Relaxed structures from a DFT study of Ge on Al's site next to a vacancy of Al in AlN (P63mc)

They can include metastable forms and reference structures, such as a clean host or a free molecule. Learned potentials proposed many of the starting structures, and made any amorphous part.

A periodic cell (Al148GeN150, net moment 2 μB), relaxed in DD-r2SCAN (23.6% exact exchange):
299
Lattice="15.468 0 0 -7.734 13.3956 0 0 0 14.8518" pbc="T T T"
Al 0.002 1.789 0.003
Al 3.095 1.786 0.002
Al 9.267 1.795 0.001
Al 12.387 1.795 0.015
Al -1.546 4.47 0.001
Al 1.546 4.471 0.003
Al 4.639 4.47 0
Al 7.734 4.469 -0.001
Al 10.829 4.47 0.001
Al -3.093 7.144 0
Al 6.184 7.147 0
Al 9.28 7.146 -0.001
Al 0 7.155 0.011
Al 3.09 7.154 0.013
Al -4.641 9.821 0
Al -1.545 9.817 0
Al 4.63 9.806 0.011
Al 7.732 9.823 0.003
Al -6.188 12.501 0
Al 6.196 12.51 0.018
Al 1.544 9.812 0.084
Ge 3.093 12.505 0.075
N -0.207 12.621 1.817
N 0.003 1.786 1.892
N 3.098 1.784 1.892
N 6.191 1.793 1.89
N 9.29 1.801 1.886
N 12.387 1.818 1.894
N -1.547 4.465 1.889
N 1.548 4.464 1.892
N 4.644 4.462 1.89
N 7.737 4.467 1.89
N 10.829 4.472 1.891
N -3.101 7.139 1.89
N -0.021 7.121 1.895
N 3.11 7.13 1.897
N 6.191 7.145 1.89
N 9.279 7.144 1.89
N 1.53 9.694 1.887
N -4.644 9.82 1.892
N -1.562 9.807 1.89
N 4.645 9.825 1.889
N 7.736 9.821 1.892
N -6.183 12.501 1.889
N -3.099 12.496 1.89
N 6.21 12.498 1.896
N 3.229 12.6 1.851
Al 1.548 0.892 2.474
Al 4.646 0.889 2.474
Al 7.754 0.946 2.501
Al 10.84 0.904 2.478
Al 13.919 0.892 2.474
Al 0 3.575 2.474
Al 3.094 3.574 2.473
Al 6.187 3.581 2.475
Al 9.287 3.585 2.477
Al 12.379 3.586 2.48
Al -1.552 6.247 2.477
Al 1.546 6.262 2.469
Al 4.642 6.251 2.476
Al 7.733 6.255 2.475
Al 10.824 6.254 2.477
Al -3.1 8.919 2.476
Al 0.015 8.931 2.473
Al 6.183 8.932 2.476
Al 9.278 8.928 2.476
Al 3.064 8.951 2.472
Al -4.647 11.604 2.474
Al -1.583 11.56 2.498
Al 4.631 11.61 2.475
Al 7.741 11.606 2.478
N 1.549 0.891 4.366
N 4.644 0.891 4.367
N 7.736 0.904 4.375
N 10.833 0.905 4.368
N 13.923 0.894 4.367
N 0 3.571 4.367
N 3.096 3.57 4.366
N 6.189 3.573 4.366
N 9.281 3.573 4.369
N 12.374 3.578 4.371
N -1.556 6.244 4.37
N 1.546 6.249 4.366
N 4.647 6.245 4.369
N 7.735 6.251 4.367
N 10.824 6.251 4.368
N -3.1 8.927 4.369
N -0.02 8.913 4.376
N 3.106 8.918 4.373
N 6.189 8.93 4.368
N 9.279 8.929 4.368
N -4.643 11.607 4.366
N -1.558 11.601 4.374
N 4.649 11.61 4.366
N 7.739 11.607 4.369
N 1.539 11.612 4.607
Al 0.002 1.787 4.949
Al 3.094 1.786 4.949
Al 1.548 4.465 4.947
Al -0.006 7.133 4.948
Al 3.098 7.137 4.944
Al 1.543 9.77 4.919
Al 4.639 9.821 4.948
Al 3.134 12.526 4.942
Al 6.194 12.502 4.947
Al 6.181 1.795 4.955
Al 9.289 1.79 4.96
Al 12.382 1.794 4.95
Al -1.546 4.464 4.954
Al 4.64 4.465 4.951
Al 7.734 4.468 4.952
Al 10.828 4.468 4.954
Al -3.096 7.141 4.953
Al 6.187 7.144 4.95
Al 9.279 7.144 4.952
Al -4.644 9.82 4.952
Al -1.55 9.81 4.959
Al 7.733 9.822 4.951
Al -6.187 12.502 4.952
Al -3.105 12.501 4.954
Al -0.049 12.527 4.961
N 0.001 1.786 6.841
N 3.094 1.785 6.841
N 6.186 1.787 6.844
N 9.281 1.788 6.848
N 12.376 1.788 6.843
N -1.546 4.463 6.845
N 1.547 4.462 6.84
N 4.641 4.463 6.842
N 7.733 4.465 6.843
N 10.827 4.466 6.844
N -3.096 7.143 6.844
N -0.002 7.138 6.842
N 3.094 7.139 6.839
N 6.187 7.144 6.842
N 9.28 7.144 6.843
N -4.643 9.823 6.843
N -1.552 9.822 6.848
N 1.545 9.815 6.833
N 4.642 9.824 6.841
N 7.734 9.823 6.843
N -6.187 12.503 6.843
N -3.097 12.502 6.844
N -0.011 12.508 6.849
N 3.099 12.508 6.842
N 6.19 12.503 6.84
Al 1.547 0.893 7.426
Al 4.638 0.893 7.427
Al 7.733 0.898 7.432
Al 10.83 0.897 7.426
Al 13.923 0.893 7.424
Al 0.002 3.572 7.426
Al 3.093 3.572 7.425
Al 6.186 3.575 7.428
Al 9.28 3.576 7.428
Al 12.375 3.574 7.427
Al -1.547 6.25 7.426
Al 1.547 6.249 7.423
Al 4.64 6.25 7.424
Al 7.733 6.252 7.427
Al 10.826 6.252 7.427
Al -3.097 8.928 7.427
Al -0.001 8.925 7.419
Al 3.094 8.927 7.416
Al 6.187 8.93 7.424
Al 9.279 8.93 7.427
Al -4.643 11.608 7.428
Al -1.554 11.605 7.431
Al 1.546 11.604 7.409
Al 4.645 11.607 7.422
Al 7.735 11.609 7.425
N 1.547 0.893 9.318
N 4.639 0.893 9.317
N 7.733 0.894 9.321
N 10.828 0.896 9.317
N 13.922 0.894 9.316
N 0 3.572 9.318
N 3.093 3.572 9.317
N 6.187 3.573 9.318
N 9.28 3.575 9.318
N 12.374 3.573 9.318
N -1.548 6.251 9.317
N 1.547 6.25 9.314
N 4.64 6.251 9.316
N 7.733 6.252 9.318
N 10.826 6.252 9.318
N -3.097 8.929 9.316
N -0.001 8.929 9.311
N 3.093 8.93 9.309
N 6.187 8.93 9.316
N 9.28 8.93 9.317
N -4.642 11.609 9.318
N -1.549 11.61 9.32
N 1.545 11.609 9.305
N 4.642 11.609 9.314
N 7.734 11.61 9.317
Al 0.001 1.787 9.902
Al 3.093 1.787 9.902
Al 6.184 1.788 9.9
Al 9.281 1.79 9.895
Al 12.377 1.788 9.898
Al -1.546 4.467 9.901
Al 1.547 4.467 9.902
Al 4.638 4.467 9.902
Al 7.732 4.467 9.901
Al 10.828 4.467 9.9
Al -3.094 7.144 9.901
Al 0.001 7.144 9.899
Al 3.092 7.145 9.898
Al 6.185 7.144 9.9
Al 9.28 7.145 9.901
Al -4.642 9.823 9.901
Al -1.548 9.819 9.896
Al 1.546 9.821 9.89
Al 4.639 9.82 9.894
Al 7.733 9.823 9.9
Al -6.188 12.503 9.901
Al -3.097 12.503 9.9
Al 0.001 12.5 9.896
Al 3.092 12.501 9.883
Al 6.188 12.503 9.897
N -0.001 1.786 11.794
N 3.093 1.787 11.794
N 6.185 1.788 11.79
N 9.283 1.789 11.787
N 12.374 1.786 11.791
N -1.547 4.466 11.792
N 1.546 4.467 11.793
N 4.639 4.467 11.793
N 7.733 4.466 11.792
N 10.828 4.466 11.791
N -3.094 7.144 11.791
N 0.001 7.146 11.789
N 3.092 7.147 11.789
N 6.185 7.146 11.791
N 9.279 7.145 11.792
N -4.642 9.823 11.791
N -1.548 9.82 11.783
N 1.547 9.827 11.782
N 4.638 9.825 11.787
N 7.732 9.824 11.79
N -6.189 12.503 11.793
N -3.096 12.504 11.79
N 0.004 12.501 11.793
N 3.093 12.503 11.777
N 6.185 12.503 11.791
Al 10.827 0.89 12.346
Al 4.636 11.609 12.349
Al 1.546 0.894 12.377
Al 4.639 0.893 12.377
Al 7.733 0.898 12.362
Al 13.921 0.894 12.377
Al 0 3.574 12.378
Al 3.092 3.574 12.378
Al 6.185 3.575 12.376
Al 9.281 3.576 12.372
Al 12.375 3.575 12.374
Al -1.545 6.254 12.376
Al 1.546 6.255 12.38
Al 4.636 6.255 12.378
Al 7.732 6.254 12.375
Al 10.827 6.253 12.375
Al -3.094 8.93 12.375
Al 0.001 8.933 12.377
Al 3.089 8.932 12.38
Al 6.185 8.931 12.373
Al 9.279 8.931 12.376
Al -4.642 11.608 12.375
Al -1.551 11.603 12.362
Al 1.556 11.605 12.354
Al 7.733 11.609 12.374
N -1.543 11.603 14.249
N 1.546 0.892 14.268
N 4.644 0.89 14.269
N 7.738 0.898 14.25
N 10.823 0.875 14.254
N 13.917 0.891 14.27
N -0.001 3.573 14.268
N 3.093 3.572 14.269
N 6.188 3.573 14.267
N 9.285 3.571 14.264
N 12.37 3.569 14.263
N -1.548 6.253 14.264
N 1.545 6.256 14.27
N 4.639 6.255 14.266
N 7.733 6.253 14.266
N 10.826 6.252 14.265
N -3.096 8.93 14.265
N -0.001 8.942 14.256
N 3.092 8.938 14.26
N 6.183 8.938 14.264
N 9.278 8.932 14.266
N -4.641 11.608 14.266
N 1.575 11.626 14.27
N 4.617 11.619 14.257
N 7.726 11.609 14.265
Al 6.188 1.788 14.849
Al -3.09 12.497 14.849
Al -0.003 12.504 14.808

A periodic cell (Al148GeN150, charge -1, net moment 1 μB), relaxed in DD-r2SCAN (23.6% exact exchange):
299
Lattice="15.468 0 0 -7.734 13.3956 0 0 0 14.8518" pbc="T T T"
Al -0.009 1.78 0.015
Al 3.087 1.784 0.006
Al 6.184 1.787 0.006
Al 9.273 1.79 0.02
Al 12.394 1.788 0.01
Al -1.547 4.464 0.001
Al 1.543 4.467 0.003
Al 4.639 4.471 0.006
Al 7.734 4.469 0.003
Al 10.827 4.467 0.003
Al -3.096 7.145 0
Al 0 7.144 0.001
Al 9.277 7.148 0.002
Al 3.094 7.154 0.015
Al 6.185 7.161 0.015
Al -4.646 9.824 0.002
Al -1.549 9.822 0.003
Al 1.555 9.804 0.01
Al 7.726 9.828 0.009
Al -6.203 12.495 0.015
Al -3.098 12.5 0.003
Al -0.008 12.507 0.02
Al 4.639 9.814 0.091
Ge 3.102 12.497 0.08
Al 6.194 12.508 0.091
N 2.918 12.604 1.844
N 0.01 1.824 1.898
N 3.093 1.786 1.894
N 6.186 1.786 1.894
N 9.27 1.818 1.897
N 12.371 1.801 1.889
N -1.551 4.473 1.891
N 1.543 4.467 1.892
N 4.639 4.464 1.894
N 7.736 4.465 1.891
N 10.828 4.472 1.893
N -3.095 7.144 1.891
N -0.009 7.143 1.891
N 3.065 7.115 1.898
N 6.211 7.117 1.897
N 9.288 7.142 1.892
N 4.635 9.645 1.877
N -4.635 9.818 1.892
N -1.553 9.819 1.893
N 1.531 9.818 1.889
N 7.747 9.815 1.892
N -6.152 12.494 1.897
N -3.093 12.5 1.891
N -0.034 12.495 1.897
N 6.339 12.596 1.877
Al 1.533 0.885 2.467
Al 4.637 0.891 2.474
Al 7.739 0.889 2.473
Al 10.83 0.896 2.473
Al 13.926 0.874 2.468
Al 0 3.581 2.478
Al 3.09 3.574 2.473
Al 6.187 3.575 2.474
Al 9.279 3.584 2.48
Al 12.374 3.574 2.476
Al 1.538 6.246 2.478
Al 7.739 6.249 2.477
Al -1.551 6.253 2.476
Al 4.64 6.266 2.467
Al 10.828 6.254 2.477
Al -3.096 8.927 2.477
Al -0.002 8.929 2.476
Al 3.112 8.935 2.468
Al 6.167 8.944 2.465
Al 9.277 8.932 2.475
Al -4.636 11.605 2.477
Al -1.559 11.604 2.48
Al 1.544 11.605 2.473
Al 7.712 11.619 2.465
N 1.547 0.894 4.367
N 4.64 0.892 4.368
N 7.732 0.893 4.368
N 10.822 0.905 4.366
N 13.925 0.918 4.374
N -0.001 3.583 4.372
N 3.092 3.573 4.368
N 6.188 3.572 4.368
N 9.28 3.578 4.372
N 12.372 3.578 4.37
N 1.537 6.246 4.372
N 4.639 6.25 4.367
N 7.742 6.244 4.372
N -1.55 6.253 4.369
N 10.83 6.252 4.37
N -3.093 8.927 4.37
N -0.006 8.929 4.37
N 3.073 8.914 4.374
N 6.206 8.913 4.373
N 9.288 8.926 4.37
N -4.63 11.605 4.372
N -1.553 11.606 4.372
N 1.533 11.608 4.366
N 7.757 11.601 4.373
N 4.639 11.61 4.608
Al 0.003 1.795 4.944
Al 3.091 1.786 4.946
Al 6.185 1.786 4.948
Al 9.277 1.793 4.947
Al 12.376 1.788 4.947
Al 4.639 4.466 4.946
Al 3.087 7.136 4.944
Al 6.193 7.137 4.943
Al 1.546 9.82 4.947
Al 4.641 9.77 4.905
Al 7.736 9.821 4.943
Al -6.179 12.5 4.943
Al -0.009 12.502 4.947
Al 3.051 12.526 4.935
Al 6.233 12.528 4.905
Al -1.548 4.467 4.951
Al 1.546 4.465 4.953
Al 7.733 4.465 4.953
Al 10.828 4.468 4.952
Al -3.095 7.144 4.953
Al -0.003 7.144 4.951
Al 9.282 7.144 4.951
Al -4.64 9.822 4.951
Al -1.549 9.821 4.952
Al -3.094 12.502 4.953
N 0.003 1.79 6.84
N 3.095 1.787 6.84
N 6.186 1.786 6.842
N 9.277 1.789 6.841
N 12.371 1.79 6.842
N -1.548 4.467 6.844
N 1.547 4.464 6.845
N 4.64 4.463 6.84
N 7.732 4.463 6.845
N 10.826 4.466 6.845
N -3.094 7.144 6.845
N -0.003 7.144 6.844
N 3.091 7.138 6.84
N 6.188 7.138 6.839
N 9.281 7.143 6.844
N -4.639 9.823 6.844
N -1.549 9.823 6.845
N 1.542 9.823 6.842
N 4.639 9.813 6.825
N 7.737 9.821 6.84
N -6.182 12.504 6.839
N -3.093 12.504 6.845
N -0.004 12.503 6.841
N 3.083 12.508 6.838
N 6.195 12.508 6.825
Al 1.547 0.893 7.421
Al 4.639 0.894 7.426
Al 7.732 0.894 7.423
Al 10.826 0.896 7.42
Al 13.922 0.893 7.412
Al 0 3.572 7.425
Al 3.094 3.572 7.425
Al 6.185 3.572 7.426
Al 9.279 3.573 7.426
Al 12.374 3.573 7.424
Al -1.548 6.251 7.427
Al 1.546 6.25 7.425
Al 4.64 6.25 7.421
Al 7.733 6.251 7.424
Al 10.826 6.252 7.427
Al -3.095 8.93 7.427
Al -0.002 8.93 7.424
Al 3.094 8.929 7.412
Al 6.187 8.928 7.411
Al 9.28 8.93 7.423
Al -4.641 11.61 7.424
Al -1.549 11.609 7.426
Al 1.543 11.608 7.42
Al 4.644 11.607 7.392
Al 7.735 11.609 7.411
N 1.547 0.894 9.313
N 4.639 0.894 9.318
N 7.732 0.894 9.316
N 10.826 0.895 9.313
N 13.921 0.893 9.307
N -0.001 3.573 9.317
N 3.093 3.572 9.318
N 6.185 3.572 9.318
N 9.279 3.572 9.318
N 12.373 3.574 9.316
N 4.639 6.25 9.313
N -1.548 6.251 9.318
N 1.545 6.251 9.317
N 7.733 6.251 9.316
N 10.827 6.251 9.318
N -3.095 8.93 9.318
N -0.002 8.929 9.316
N 3.093 8.93 9.307
N 6.186 8.929 9.305
N 9.281 8.93 9.314
N -4.641 11.609 9.316
N -1.548 11.61 9.318
N 1.544 11.609 9.313
N 4.64 11.609 9.293
N 7.734 11.61 9.305
Al -0.001 1.784 9.898
Al 3.091 1.786 9.903
Al 6.185 1.787 9.903
Al 9.279 1.786 9.898
Al 12.377 1.786 9.893
Al -1.547 4.465 9.901
Al 1.546 4.465 9.902
Al 4.639 4.467 9.903
Al 7.732 4.467 9.902
Al 10.827 4.466 9.9
Al -3.095 7.145 9.902
Al 0 7.144 9.901
Al 3.094 7.145 9.898
Al 6.185 7.147 9.898
Al 9.279 7.146 9.901
Al -4.643 9.824 9.901
Al -1.548 9.823 9.9
Al 1.548 9.821 9.893
Al 4.641 9.825 9.888
Al 7.731 9.824 9.892
Al -6.191 12.502 9.898
Al -3.097 12.503 9.902
Al -0.002 12.503 9.898
Al 3.098 12.499 9.882
Al 6.185 12.5 9.888
N -0.002 1.784 11.786
N 3.091 1.786 11.794
N 6.187 1.785 11.795
N 9.281 1.785 11.791
N 12.373 1.786 11.783
N -1.548 4.465 11.791
N 1.546 4.465 11.791
N 4.639 4.467 11.794
N 7.733 4.465 11.792
N 10.826 4.465 11.79
N -3.095 7.144 11.792
N -0.001 7.145 11.791
N 3.093 7.146 11.786
N 6.184 7.147 11.787
N 9.279 7.145 11.79
N -4.642 9.824 11.79
N -1.548 9.823 11.79
N 1.545 9.824 11.783
N 4.639 9.83 11.779
N 7.732 9.824 11.779
N -6.191 12.503 11.787
N -3.095 12.502 11.792
N 0.001 12.502 11.791
N 3.095 12.501 11.775
N 6.18 12.5 11.779
Al 1.541 0.89 12.382
Al 4.637 0.893 12.38
Al 7.734 0.892 12.38
Al 10.831 0.887 12.35
Al 13.92 0.887 12.379
Al -0.001 3.569 12.378
Al 3.092 3.573 12.381
Al 6.185 3.574 12.38
Al 9.28 3.573 12.376
Al 12.374 3.571 12.374
Al -1.547 6.251 12.377
Al 1.549 6.253 12.378
Al 4.64 6.257 12.382
Al 7.73 6.256 12.378
Al 10.824 6.253 12.377
Al -3.097 8.932 12.377
Al 0 8.931 12.374
Al 3.098 8.933 12.379
Al 6.184 8.937 12.379
Al 9.274 8.933 12.377
Al -4.647 11.61 12.378
Al -1.548 11.609 12.376
Al 1.553 11.609 12.35
Al 4.639 11.61 12.371
Al 7.726 11.608 12.379
N 1.542 0.89 14.271
N 4.64 0.892 14.269
N 7.737 0.89 14.272
N 10.831 0.873 14.254
N 13.914 0.896 14.254
N -0.003 3.572 14.265
N 3.093 3.572 14.27
N 6.187 3.572 14.269
N 9.284 3.567 14.264
N 12.368 3.57 14.264
N -1.549 6.252 14.266
N 1.545 6.253 14.265
N 4.64 6.256 14.271
N 7.733 6.253 14.265
N 10.826 6.251 14.266
N -3.095 8.931 14.266
N -0.001 8.936 14.263
N 3.087 8.934 14.254
N 6.187 8.941 14.253
N 9.28 8.93 14.264
N -4.643 11.609 14.265
N -1.541 11.609 14.264
N 1.566 11.616 14.254
N 4.614 11.624 14.274
N 7.724 11.603 14.253

A periodic cell (Al148GeN150, charge -2), relaxed in DD-r2SCAN (23.6% exact exchange):
299
Lattice="15.468 0 0 -7.734 13.3956 0 0 0 14.8518" pbc="T T T"
Al -0.014 1.776 0.014
Al 3.086 1.783 0.007
Al 6.186 1.786 0.007
Al 9.278 1.786 0.018
Al 12.395 1.783 0.002
Al -1.548 4.463 0.002
Al 1.543 4.467 0.005
Al 4.639 4.473 0.007
Al 7.734 4.47 0.004
Al 10.827 4.465 0.005
Al -3.096 7.145 0.002
Al 0.001 7.145 0.002
Al 9.276 7.148 0.003
Al 3.095 7.16 0.014
Al 6.184 7.166 0.014
Al -4.647 9.824 0.003
Al -1.548 9.823 0.005
Al 1.559 9.807 0.002
Al 7.722 9.83 0
Al -6.208 12.493 0.014
Al -3.098 12.499 0.004
Al -0.002 12.505 0.018
Al 4.639 9.811 0.066
Ge 3.104 12.496 0.062
Al 6.197 12.508 0.066
N 4.635 9.623 1.837
N 2.909 12.608 1.818
N 6.357 12.606 1.837
N 0.01 1.825 1.896
N 3.093 1.786 1.894
N 6.187 1.786 1.894
N 9.272 1.817 1.895
N 12.371 1.798 1.881
N -1.552 4.473 1.891
N 1.543 4.467 1.892
N 4.639 4.465 1.894
N 7.737 4.464 1.892
N 10.829 4.472 1.893
N -3.095 7.144 1.891
N -0.01 7.144 1.891
N 3.064 7.115 1.896
N 6.213 7.117 1.895
N 9.288 7.142 1.893
N -4.635 9.817 1.893
N -1.552 9.818 1.893
N 1.534 9.819 1.881
N 7.745 9.817 1.884
N -6.151 12.493 1.895
N -3.092 12.499 1.892
N -0.032 12.493 1.895
Al 1.529 0.883 2.467
Al 4.637 0.89 2.475
Al 7.743 0.887 2.473
Al 10.835 0.885 2.478
Al 13.923 0.861 2.47
Al -0.001 3.579 2.479
Al 3.089 3.574 2.474
Al 6.187 3.575 2.475
Al 9.28 3.58 2.481
Al 12.374 3.567 2.477
Al 1.54 6.248 2.479
Al -1.55 6.253 2.477
Al 4.64 6.271 2.467
Al 7.738 6.25 2.478
Al 10.828 6.254 2.478
Al -3.096 8.928 2.478
Al 0.004 8.932 2.477
Al 3.122 8.944 2.47
Al 9.27 8.936 2.475
Al 6.158 8.953 2.467
Al -4.638 11.606 2.478
Al -1.555 11.605 2.481
Al 1.557 11.606 2.478
Al 7.7 11.622 2.467
N 1.547 0.894 4.366
N 4.64 0.892 4.368
N 7.731 0.894 4.368
N 10.82 0.902 4.365
N 13.924 0.912 4.371
N -0.001 3.581 4.372
N 3.092 3.573 4.368
N 6.187 3.572 4.368
N 9.279 3.578 4.372
N 12.372 3.575 4.37
N 1.538 6.246 4.372
N 4.639 6.249 4.366
N 7.74 6.245 4.371
N -1.55 6.253 4.369
N 10.829 6.252 4.37
N -3.094 8.928 4.37
N -0.004 8.93 4.37
N 3.078 8.918 4.371
N 6.198 8.918 4.37
N 9.285 8.928 4.37
N -4.632 11.606 4.371
N -1.553 11.607 4.372
N 1.535 11.611 4.365
N 7.749 11.605 4.37
N 4.636 11.612 4.798
Al -0.005 1.786 4.944
Al 3.089 1.785 4.946
Al 6.187 1.786 4.948
Al 9.283 1.785 4.948
Al 12.375 1.774 4.947
Al 4.639 4.469 4.946
Al 3.09 7.148 4.944
Al 6.188 7.149 4.942
Al 9.279 7.146 4.95
Al -4.644 9.823 4.95
Al 1.557 9.828 4.947
Al 4.64 9.828 4.93
Al 7.723 9.829 4.943
Al -6.192 12.498 4.942
Al 0.001 12.5 4.948
Al 6.182 12.5 4.93
Al -1.549 4.464 4.951
Al 1.545 4.466 4.952
Al 7.733 4.466 4.953
Al 10.828 4.464 4.951
Al -3.095 7.144 4.952
Al 0 7.146 4.951
Al -1.547 9.823 4.951
Al -3.095 12.502 4.953
Al 3.098 12.499 4.955
N 0.01 1.801 6.841
N 3.096 1.788 6.841
N 6.184 1.787 6.842
N 9.27 1.8 6.843
N 12.371 1.791 6.845
N -1.548 4.469 6.844
N 1.547 4.464 6.845
N 4.639 4.461 6.841
N 7.732 4.464 6.845
N 10.826 4.468 6.845
N -3.095 7.144 6.845
N -0.004 7.143 6.844
N 3.084 7.127 6.841
N 6.194 7.127 6.84
N 9.283 7.142 6.843
N -4.638 9.822 6.843
N -1.551 9.822 6.845
N 1.54 9.823 6.845
N 7.738 9.82 6.843
N -6.169 12.505 6.84
N -3.094 12.504 6.845
N -0.018 12.504 6.843
N 4.639 9.745 6.864
N 3.023 12.543 6.875
N 6.254 12.542 6.864
Al 4.643 11.608 7.186
Al 1.545 0.892 7.418
Al 4.638 0.894 7.424
Al 7.733 0.893 7.421
Al 10.817 0.902 7.428
Al 13.93 0.899 7.421
Al 0.001 3.574 7.424
Al 3.093 3.572 7.424
Al 6.185 3.573 7.424
Al 9.277 3.576 7.425
Al 12.373 3.571 7.422
Al 1.545 6.248 7.424
Al 7.734 6.249 7.423
Al -1.548 6.252 7.426
Al 4.64 6.252 7.418
Al 10.826 6.252 7.426
Al -3.096 8.93 7.426
Al 0 8.931 7.422
Al 3.093 8.919 7.421
Al 6.188 8.919 7.42
Al 9.278 8.932 7.42
Al -4.639 11.61 7.423
Al -1.552 11.61 7.425
Al 1.533 11.613 7.428
Al 7.744 11.614 7.42
N 4.64 11.609 9.229
N 1.549 0.895 9.312
N 4.639 0.894 9.319
N 7.73 0.895 9.316
N 10.824 0.909 9.32
N 13.922 0.908 9.315
N 0 3.576 9.317
N 3.093 3.572 9.318
N 6.185 3.572 9.319
N 9.278 3.576 9.319
N 12.373 3.58 9.314
N 1.543 6.248 9.317
N 4.639 6.248 9.312
N 7.735 6.248 9.317
N -1.549 6.252 9.318
N 10.827 6.252 9.318
N -3.095 8.929 9.318
N -0.008 8.927 9.314
N 3.081 8.921 9.315
N 6.197 8.921 9.313
N 9.286 8.927 9.312
N -4.638 11.609 9.317
N -1.552 11.609 9.319
N 1.53 11.604 9.32
N 7.747 11.605 9.313
Al 4.641 9.842 9.842
Al 3.112 12.491 9.836
Al 6.171 12.492 9.842
Al 0 1.785 9.897
Al 3.09 1.786 9.902
Al 6.185 1.786 9.902
Al 9.278 1.787 9.897
Al 12.376 1.79 9.89
Al -1.547 4.465 9.9
Al 1.546 4.465 9.902
Al 4.638 4.467 9.902
Al 7.732 4.467 9.902
Al 10.827 4.466 9.899
Al -3.095 7.145 9.902
Al -0.001 7.144 9.9
Al 3.093 7.144 9.897
Al 6.185 7.145 9.897
Al 9.279 7.146 9.9
Al -4.643 9.824 9.9
Al -1.549 9.823 9.899
Al 1.544 9.819 9.89
Al 7.735 9.823 9.889
Al -6.19 12.503 9.897
Al -3.097 12.502 9.902
Al -0.003 12.503 9.897
N 3.095 12.501 11.749
N 0.002 1.787 11.784
N 3.092 1.786 11.794
N 6.186 1.786 11.795
N 9.277 1.787 11.79
N 12.372 1.791 11.779
N -1.548 4.466 11.791
N 1.546 4.465 11.792
N 4.639 4.465 11.794
N 7.733 4.465 11.793
N 10.826 4.466 11.79
N -3.095 7.144 11.792
N -0.002 7.144 11.791
N 3.093 7.141 11.784
N 6.185 7.141 11.784
N 9.28 7.144 11.79
N -4.641 9.824 11.79
N -1.549 9.823 11.79
N 1.54 9.822 11.779
N 4.639 9.83 11.753
N 7.737 9.821 11.773
N -6.186 12.506 11.784
N -3.095 12.503 11.793
N -0.003 12.505 11.79
N 6.18 12.5 11.753
Al 10.832 0.883 12.333
Al 1.557 11.61 12.333
Al 4.639 11.61 12.342
Al 1.541 0.89 12.382
Al 4.637 0.893 12.38
Al 7.734 0.892 12.38
Al 13.92 0.884 12.36
Al -0.001 3.568 12.379
Al 3.092 3.573 12.381
Al 6.185 3.574 12.38
Al 9.28 3.572 12.376
Al 12.374 3.57 12.374
Al -1.547 6.251 12.377
Al 1.549 6.254 12.379
Al 4.64 6.257 12.382
Al 7.729 6.256 12.379
Al 10.824 6.252 12.377
Al -3.097 8.932 12.378
Al 0.001 8.931 12.374
Al 3.1 8.936 12.36
Al 6.182 8.939 12.359
Al 9.274 8.934 12.376
Al -4.648 11.61 12.379
Al -1.548 11.609 12.376
Al 7.724 11.609 12.359
N 10.832 0.874 14.237
N 13.914 0.899 14.234
N 3.084 8.933 14.234
N 6.191 8.939 14.233
N 1.565 11.615 14.237
N 4.615 11.624 14.248
N 7.728 11.601 14.233
N 1.542 0.89 14.27
N 4.64 0.892 14.27
N 7.738 0.89 14.271
N -0.003 3.572 14.265
N 3.093 3.572 14.27
N 6.187 3.572 14.27
N 9.284 3.567 14.265
N 12.368 3.571 14.262
N -1.549 6.252 14.266
N 1.545 6.253 14.265
N 4.64 6.256 14.27
N 7.733 6.252 14.265
N 10.826 6.251 14.267
N -3.094 8.931 14.267
N -0.002 8.935 14.262
N 9.282 8.929 14.263
N -4.642 11.609 14.265
N -1.541 11.608 14.265
